Relaxed structures: P63/mmc Nd(0001) on Fm-3m Th(111)

12 cells of Nd(0001) on 13 of Th(111), with [01-10] along [3-41]; the film is strained by +0.1% and +0.1% in the plane and −0.4% along its normal. The learned potential PET-MAD placed the film on the substrate, for up to three pairs of terminations. DFT then relaxed up to 6 Å on each side of the interface, with the rest of the substrate held and the rest of the film rigid, and the same atoms of each slab alone.

The interface (Nd48Th52), relaxed in r2SCAN+rVV10:
100
Lattice="-3.551 12.301 0 -8.8775 -9.2257 0 0 0 33.6" pbc="T T F"
Th -8.877 -9.19 6.791
Th -7.102 -6.114 6.791
Th -8.877 -3.039 6.791
Th -5.326 -3.039 6.791
Th -10.653 0.036 6.791
Th -7.102 0.036 6.791
Th -3.551 0.036 6.791
Th -8.877 3.111 6.791
Th -5.326 3.111 6.791
Th -1.775 3.111 6.791
Th -7.102 6.187 6.791
Th -3.551 6.187 6.791
Th -5.326 9.262 6.791
Th -8.878 -5.118 9.542
Th -5.327 -5.118 9.542
Th -10.653 -2.043 9.542
Th -7.102 -2.043 9.542
Th -3.551 -2.043 9.542
Th -8.878 1.033 9.542
Th -5.327 1.033 9.542
Th -1.776 1.033 9.542
Th -10.653 4.108 9.542
Th -7.102 4.108 9.542
Th -3.551 4.108 9.542
Th -5.327 7.183 9.542
Th -3.551 10.258 9.542
Th -8.885 -7.173 12.408
Th -7.126 -4.119 12.426
Th -5.322 -1.067 12.423
Th -8.894 -1.031 12.422
Th -1.764 -1.025 12.414
Th -7.09 2.031 12.434
Th -3.555 2.037 12.404
Th -10.635 2.083 12.418
Th -8.87 5.131 12.44
Th -5.345 5.12 12.435
Th -1.814 5.121 12.417
Th -7.11 8.184 12.448
Th -3.568 8.217 12.434
Th -8.871 -9.175 15.317
Th -7.176 -6.156 15.307
Th -9 -3.085 15.297
Th -5.367 -3.147 15.303
Th -7.081 -0.102 15.296
Th -3.523 -0.017 15.3
Th -10.675 0.083 15.287
Th -5.285 3.017 15.31
Th -8.809 3.101 15.294
Th -1.827 3.08 15.309
Th -7.107 6.138 15.337
Th -3.626 6.189 15.305
Th -5.358 9.285 15.314
Nd -5.445 -5.565 18.309
Nd -4.587 -1.932 18.337
Nd -6.446 4.177 18.325
Nd -5.48 7.661 18.325
Nd -9.007 -6.612 18.381
Nd -8.001 -3 18.437
Nd -1.095 -1.048 18.388
Nd -3.741 1.625 18.387
Nd -10.05 3.068 18.363
Nd -2.759 5.136 18.366
Nd -10.827 -0.6 18.48
Nd -7.331 0.695 18.48
Nd -8.494 -8.687 21.307
Nd -7.544 -5.095 21.332
Nd -4.017 -4.048 21.281
Nd -10.2 -2.575 21.33
Nd -6.662 -1.464 21.31
Nd -3.137 -0.464 21.317
Nd -9.381 1.052 21.334
Nd -2.227 3.109 21.323
Nd -8.497 4.622 21.257
Nd -4.896 5.663 21.276
Nd -4.015 9.24 21.341
Nd -5.788 2.124 21.351
Nd -6.949 -7.086 24.344
Nd -9.613 -4.523 24.344
Nd -6.062 -3.498 24.344
Nd -2.511 -2.473 24.344
Nd -8.725 -0.935 24.344
Nd -5.174 0.09 24.344
Nd -1.623 1.115 24.344
Nd -11.388 1.627 24.344
Nd -7.837 2.652 24.344
Nd -4.286 3.678 24.344
Nd -6.949 6.24 24.344
Nd -3.398 7.265 24.344
Nd -8.426 -8.621 27.158
Nd -7.538 -5.033 27.158
Nd -3.987 -4.008 27.158
Nd -10.201 -2.47 27.158
Nd -6.65 -1.445 27.158
Nd -3.099 -0.42 27.158
Nd -9.314 1.118 27.158
Nd -5.763 2.143 27.158
Nd -2.212 3.168 27.158
Nd -8.426 4.706 27.158
Nd -4.875 5.731 27.158
Nd -3.987 9.318 27.158

The strained slab of P63/mmc Nd(0001) alone (Nd48), relaxed in r2SCAN+rVV10:
48
Lattice="-3.551 12.301 0 -8.8775 -9.2257 0 0 0 22.4" pbc="T T F"
Nd -9.218 -6.559 6.92
Nd -8.331 -2.965 6.916
Nd -1.226 -0.916 6.909
Nd -7.444 0.616 6.92
Nd -6.554 4.21 6.916
Nd -5.671 7.79 6.924
Nd -5.609 -5.543 7.036
Nd -4.741 -1.955 6.957
Nd -10.935 -0.42 7.034
Nd -3.832 1.631 7.033
Nd -10.067 3.173 6.955
Nd -2.966 5.221 6.956
Nd -8.603 -8.612 9.727
Nd -6.828 -1.436 9.729
Nd -5.052 5.739 9.73
Nd -7.726 -5.026 9.759
Nd -4.145 -4.006 9.796
Nd -10.358 -2.473 9.786
Nd -3.253 -0.423 9.784
Nd -9.47 1.12 9.793
Nd -5.948 2.149 9.76
Nd -2.369 3.17 9.793
Nd -8.58 4.702 9.786
Nd -4.175 9.325 9.757
Nd -7.301 -7.058 12.842
Nd -9.964 -4.495 12.842
Nd -6.413 -3.47 12.842
Nd -2.862 -2.445 12.842
Nd -9.076 -0.907 12.842
Nd -5.525 0.118 12.842
Nd -1.974 1.143 12.842
Nd -11.739 1.655 12.842
Nd -8.188 2.68 12.842
Nd -4.637 3.705 12.842
Nd -7.301 6.268 12.842
Nd -3.749 7.293 12.842
Nd -8.777 -8.593 15.656
Nd -7.889 -5.005 15.656
Nd -4.338 -3.98 15.656
Nd -10.552 -2.442 15.656
Nd -7.001 -1.417 15.656
Nd -3.45 -0.392 15.656
Nd -9.665 1.146 15.656
Nd -6.114 2.171 15.656
Nd -2.563 3.196 15.656
Nd -8.777 4.733 15.656
Nd -5.226 5.759 15.656
Nd -4.338 9.346 15.656
